Relaxed crystal structures

CsTeF5 (P1), relaxed in r2SCAN:
{"group": "P1", "cell": {"a": 5.138, "b": 4.584, "c": 5.967, "alpha": 92.15, "beta": 91.11, "gamma": 102.74}, "sites": [["Cs", "1a", 0, 0, 0], ["Te", "1a", 0.5129, 0.486, 0.5079], ["F", "1a", 0.7436, 0.861, 0.4642], ["F", "1a", 0.4306, 0.7188, 0.7744], ["F", "1a", 0.6655, 0.3936, 0.2195], ["F", "1a", 0.8353, 0.4414, 0.6789], ["F", "1a", 0.2737, 0.6694, 0.326]]}

CsF5 (I4/mmm), relaxed in r2SCAN:
{"group": "I4/mmm", "cell": {"a": 5.944, "c": 5.845}, "sites": [["Cs", "2b", 0, 0, 0.5], ["F", "2a", 0, 0, 0], ["F", "8i", 0.3713, 0, 0]]}

CsPoF5 (P4mm), relaxed in PBEsol:
{"group": "P4mm", "cell": {"a": 6.101, "c": 4.488}, "sites": [["Cs", "1b", 0.5, 0.5, 0.54], ["Po", "1a", 0, 0, 0.0054], ["F", "1a", 0, 0, 0.4695], ["F", "4d", 0.2418, 0.2418, 0.0614]]}

CsPoF5 (P4mm), relaxed in r2SCAN:
{"group": "P4mm", "cell": {"a": 6.061, "c": 4.544}, "sites": [["Cs", "1b", 0.5, 0.5, 0.54], ["Po", "1a", 0, 0, -0.0052], ["F", "1a", 0, 0, 0.4451], ["F", "4d", 0.2417, 0.2417, 0.0591]]}

CsBi2F7 (Cmmm), relaxed in PBEsol:
{"group": "Cmmm", "cell": {"a": 7.274, "b": 11.844, "c": 4.533}, "sites": [["Cs", "2a", 0, 0, 0], ["Bi", "4j", 0, 0.3064, 0.5], ["F", "2c", 0.5, 0, 0.5], ["F", "4i", 0, 0.2884, 0], ["F", "8q", 0.1868, 0.1464, 0.5]]}

CsBiSbF7 (P1), relaxed in r2SCAN:
{"group": "P1", "cell": {"a": 6.901, "b": 6.847, "c": 4.58, "alpha": 85.56, "beta": 86.73, "gamma": 114.37}, "sites": [["Cs", "1a", 0, 0, 0], ["Bi", "1a", 0.7193, 0.3383, 0.4926], ["Sb", "1a", 0.3488, 0.7193, 0.5229], ["F", "1a", 0.5179, 0.5374, 0.364], ["F", "1a", 0.7597, 0.3416, 0.0149], ["F", "1a", 0.3659, 0.799, 0.102], ["F", "1a", 0.3277, 0.0114, 0.5293], ["F", "1a", 0.9475, 0.6636, 0.478], ["F", "1a", 0.6544, 0.9297, 0.5269], ["F", "1a", 0.0156, 0.3082, 0.4561]]}

CsBi2F7 (Cmm2), relaxed in r2SCAN:
{"group": "Cmm2", "cell": {"a": 7.273, "b": 11.588, "c": 4.559}, "sites": [["Cs", "2a", 0, 0, 0], ["Bi", "4e", 0, 0.3084, 0.4904], ["F", "2b", 0, 0.5, 0.337], ["F", "4e", 0, 0.2756, 0.0267], ["F", "8f", 0.1852, 0.1462, 0.4893]]}
